Relaxed structures: CaSnO3/AgNbO3 on Y0.5Bi0.5ScO3(001)

Each layer is strained to the substrate's lattice, and an alloy is one ordered cell. In a superlattice, the layers' middles were held while the interfaces relaxed.

Bulk CaSnO3, strained in its (001) plane, started from a⁻a⁻c⁺ tilts (CaSnO3), relaxed in r2SCAN:
{"group": "Pnma", "cell": {"a": 5.636, "b": 7.86, "c": 5.636}, "sites": [["Ca", "4c", 0.0481, 0.75, 0.4889], ["O", "4c", 0.0381, 0.25, 0.1032], ["O", "8d", 0.2023, 0.0535, 0.7007], ["Sn", "4a", 0, 0, 0]]}

Bulk CaSnO3, strained in its (001) plane, started from a⁻a⁻c⁻ tilts (CaSnO3), relaxed in r2SCAN:
{"group": "C2/c", "cell": {"a": 9.706, "b": 5.636, "c": 5.636, "beta": 125.5}, "sites": [["Ca", "4e", 0, 0.2715, 0.75], ["O", "4e", 0, 0.1406, 0.25], ["O", "8f", 0.1885, 0.4997, 0.1882], ["Sn", "4d", 0.25, 0.25, 0.5]]}

A superlattice of the two layers (11 Ag, 13 Ca, 11 Nb, 72 O and 13 Sn atoms), relaxed in r2SCAN:
120
Lattice="5.636 0 0 0 5.636 0 0 0 46.9361" pbc="T T T"
Sn 2.824 2.786 0.006
Nb 5.609 5.601 0.033
O 3.987 1.025 0.221
O 4.555 3.894 0.218
Ag 0.011 2.705 1.941
O 0.396 5.635 1.942
O 2.401 2.809 1.982
Ag 2.792 5.517 1.953
O 4.386 1.533 3.629
O 4.092 4.353 3.627
Nb 2.845 2.576 3.876
Nb 5.617 5.402 3.909
O 1.591 1.213 4.175
O 1.237 4.045 4.168
O 5.256 0.034 5.835
O 3.192 2.854 5.834
Ag 0.017 2.718 5.859
Ag 2.795 5.533 5.864
O 1.409 1.409 7.509
O 1.409 4.227 7.509
Nb 0 0 7.779
Nb 2.818 2.818 7.779
O 4.227 1.409 8.049
O 4.227 4.227 8.049
O 0.392 0 9.724
Ag 2.838 0 9.724
O 2.426 2.818 9.724
Ag 5.616 2.818 9.724
O 4.227 1.409 11.398
O 4.227 4.227 11.398
Nb 0 0 11.669
Nb 2.818 2.818 11.669
O 1.409 1.409 11.939
O 1.409 4.227 11.939
Ag 2.798 0 13.613
O 5.244 0 13.613
Ag 0.02 2.818 13.613
O 3.21 2.818 13.613
O 1.541 1.263 15.272
O 1.271 4.079 15.29
Nb 2.8 3.01 15.549
Nb 0.017 0.194 15.555
O 4.384 1.551 15.824
O 4.063 4.367 15.823
Ag 2.798 0.083 17.449
O 2.436 2.719 17.495
Ag 0.035 2.875 17.469
O 0.369 5.575 17.495
O 4.406 3.995 19.11
O 4.039 1.14 19.223
Nb 5.612 0.134 19.448
Nb 2.862 2.984 19.426
O 1.672 4.397 19.749
O 1.266 1.47 19.75
O 3.256 2.666 21.311
O 5.169 5.426 21.326
Ca 2.8 0.293 21.421
Ag 0.032 2.939 21.458
O 1.216 1.612 22.927
O 1.81 4.563 23.015
Sn 0.048 5.584 23.344
Sn 2.834 2.822 23.352
O 3.995 1.138 23.673
O 4.491 3.985 23.83
O 0.584 0.205 25.318
Ca 5.583 2.527 25.318
O 2.248 3.002 25.317
Ca 2.897 5.367 25.272
O 3.962 1.134 26.839
O 4.522 3.938 26.876
Sn 2.827 2.809 27.282
Sn 0.007 5.624 27.282
O 1.142 1.663 27.707
O 1.691 4.481 27.708
Ca 2.755 0.265 29.246
Ca 0.066 3.084 29.24
O 5.057 5.42 29.25
O 3.403 2.594 29.251
O 1.131 1.678 30.796
O 1.687 4.496 30.796
Sn 0 0 31.217
Sn 2.818 2.818 31.217
O 3.949 1.14 31.638
O 4.505 3.958 31.638
O 0.582 0.215 33.182
Ca 5.574 2.547 33.182
O 2.236 3.033 33.182
Ca 2.88 5.365 33.182
O 3.949 1.14 34.726
O 4.505 3.958 34.726
Sn 0 0 35.147
Sn 2.818 2.818 35.147
O 1.131 1.678 35.568
O 1.687 4.496 35.568
Ca 2.756 0.271 37.112
O 3.4 2.603 37.112
Ca 0.062 3.089 37.112
O 5.054 5.421 37.112
O 1.129 1.671 38.659
O 1.688 4.489 38.66
Sn 2.818 2.809 39.077
Sn 5.635 5.627 39.076
O 3.95 1.132 39.504
O 4.502 3.95 39.507
O 0.581 0.194 41.043
Ca 5.57 2.528 41.048
O 2.237 3.011 41.045
Ca 2.881 5.344 41.044
O 3.946 1.103 42.601
O 4.507 3.923 42.614
Sn 2.808 2.781 43.009
Sn 0.007 5.603 43.005
O 1.121 1.651 43.43
O 1.692 4.469 43.428
Ca 2.768 0.202 45.001
O 3.369 2.57 44.973
Ca 0.048 3.036 45.003
O 5.122 5.426 44.994
O 1.188 1.475 46.512
O 1.571 4.36 46.491
